Relaxed surfaces of La3NiGa (C2/m)

Miller indices refer to the conventional cell with roughly a = 9.1 Å, b = 6.9 Å, c = 9.4 Å, beta = 116.3°. A slab's termination, or an adsorbate's site, needn't be the most stable one. Unless it was free, the lattice is the bulk crystal's, which may come from another functional.

A (20-3) slab (6 Ga, 18 La and 6 Ni atoms), relaxed in RPBE with the first 12 atoms held:
30
Lattice="6.9764 0 0 3.4882 12.8374 0 0 0 24.8833" pbc="T T F"
Ni 2.134 3.374 10.901
Ni 4.842 3.374 10.901
La 6.976 8.318 11.865
La 3.488 5.756 12.121
La 3.488 9.132 12.285
Ga 5.687 11.48 12.442
Ga 8.265 11.48 12.442
La 6.976 0.99 12.599
La 6.976 4.367 12.762
La 3.488 1.805 13.018
Ni 5.622 6.748 13.982
Ni 8.33 6.748 13.982
La 3.559 5.012 8.817
La 6.709 2.459 9.177
La 7.074 5.852 9.223
La 3.132 1.256 9.543
Ga 2.296 8.031 9.505
Ga 4.859 7.975 9.527
La 7.176 10.438 9.606
La 3.795 11.181 9.611
Ni 5.294 0.136 10.402
Ni 5.171 9.986 14.481
La 7.333 8.867 15.341
La 10.157 11.779 15.273
La 6.776 12.522 15.278
Ga 1.193 2.091 15.378
Ga 5.606 2.148 15.357
La 3.391 4.27 15.66
La 3.755 7.664 15.706
La 6.906 5.11 16.067

A (20-3) slab (6 Ga, 18 La and 6 Ni atoms), relaxed in RPBE with the first 16 atoms held:
30
Lattice="6.9764 0 0 3.4882 12.8374 0 0 0 24.8833" pbc="T T F"
La 3.559 5.012 7.567
La 6.709 2.459 7.927
La 7.074 5.852 7.973
La 3.132 1.256 8.293
Ga 2.296 8.031 8.255
Ga 4.859 7.975 8.277
La 7.176 10.438 8.356
La 3.795 11.181 8.361
Ni 5.294 0.136 9.152
Ni 2.134 3.374 9.651
Ni 4.842 3.374 9.651
La 6.976 8.318 10.615
La 3.488 5.756 10.871
La 3.488 9.132 11.035
Ga 5.687 11.48 11.192
Ga 8.265 11.48 11.192
La 7.036 0.895 11.158
La 3.536 1.729 11.623
La 7.012 4.326 11.557
Ni 5.831 6.731 12.861
Ni 8.571 6.484 12.981
Ni 5.306 9.841 13.19
La 3.335 11.741 13.891
Ga 1.258 1.992 14.024
Ga 5.68 2.077 13.98
La 6.876 12.468 13.994
La 7.474 8.774 14.104
La 3.451 4.195 14.347
La 3.905 7.613 14.531
La 6.962 4.996 14.91

A (20-3) slab with O added as an adsorbate (6 Ga, 18 La, 6 Ni and 1 O atoms), relaxed in RPBE with the first 16 atoms held:
31
Lattice="6.9764 0 0 3.4882 12.8374 0 0 0 24.8833" pbc="T T F"
La 3.559 5.012 7.567
La 6.709 2.459 7.927
La 7.074 5.852 7.973
La 3.132 1.256 8.293
Ga 2.296 8.031 8.255
Ga 4.859 7.975 8.277
La 7.176 10.438 8.356
La 3.795 11.181 8.361
Ni 5.294 0.136 9.152
Ni 2.134 3.374 9.651
Ni 4.842 3.374 9.651
La 6.976 8.318 10.615
La 3.488 5.756 10.871
La 3.488 9.132 11.035
Ga 5.687 11.48 11.192
Ga 8.265 11.48 11.192
La 7.019 0.893 11.152
La 3.498 1.746 11.61
La 6.992 4.333 11.56
Ni 5.792 6.753 12.783
Ni 8.538 6.446 12.953
Ni 5.303 9.703 13.128
Ga 5.622 2.114 13.938
Ga 1.184 2.053 14.003
La 3.322 11.689 14.055
La 6.865 12.521 14.072
La 7.511 8.907 14.236
La 3.39 4.171 14.447
La 3.883 7.5 14.449
La 6.918 5.008 14.877
O 8.35 10.987 14.942

A (20-3) slab with O2H added as an adsorbate (6 Ga, 1 H, 18 La, 6 Ni and 2 O atoms), relaxed in RPBE with the first 16 atoms held:
33
Lattice="6.9764 0 0 3.4882 12.8374 0 0 0 24.8833" pbc="T T F"
La 3.559 5.012 7.567
La 6.709 2.459 7.927
La 7.074 5.852 7.973
La 3.132 1.256 8.293
Ga 2.296 8.031 8.255
Ga 4.859 7.975 8.277
La 7.176 10.438 8.356
La 3.795 11.181 8.361
Ni 5.294 0.136 9.152
Ni 2.134 3.374 9.651
Ni 4.842 3.374 9.651
La 6.976 8.318 10.615
La 3.488 5.756 10.871
La 3.488 9.132 11.035
Ga 5.687 11.48 11.192
Ga 8.265 11.48 11.192
La 7.02 0.888 11.154
La 6.988 4.329 11.547
La 3.497 1.735 11.619
Ni 5.711 6.803 12.661
Ni 8.481 6.431 12.962
Ni 5.294 9.743 13.154
Ga 5.591 2.116 13.945
Ga 1.134 2.012 14.023
La 3.288 11.658 14.053
La 6.83 12.472 14.066
La 3.298 4.138 14.389
La 7.453 8.845 14.426
La 3.998 7.508 14.526
La 6.804 5.111 14.893
O 8.32 10.947 14.964
O 6.186 7.312 16.027
H 6.164 7.439 16.99
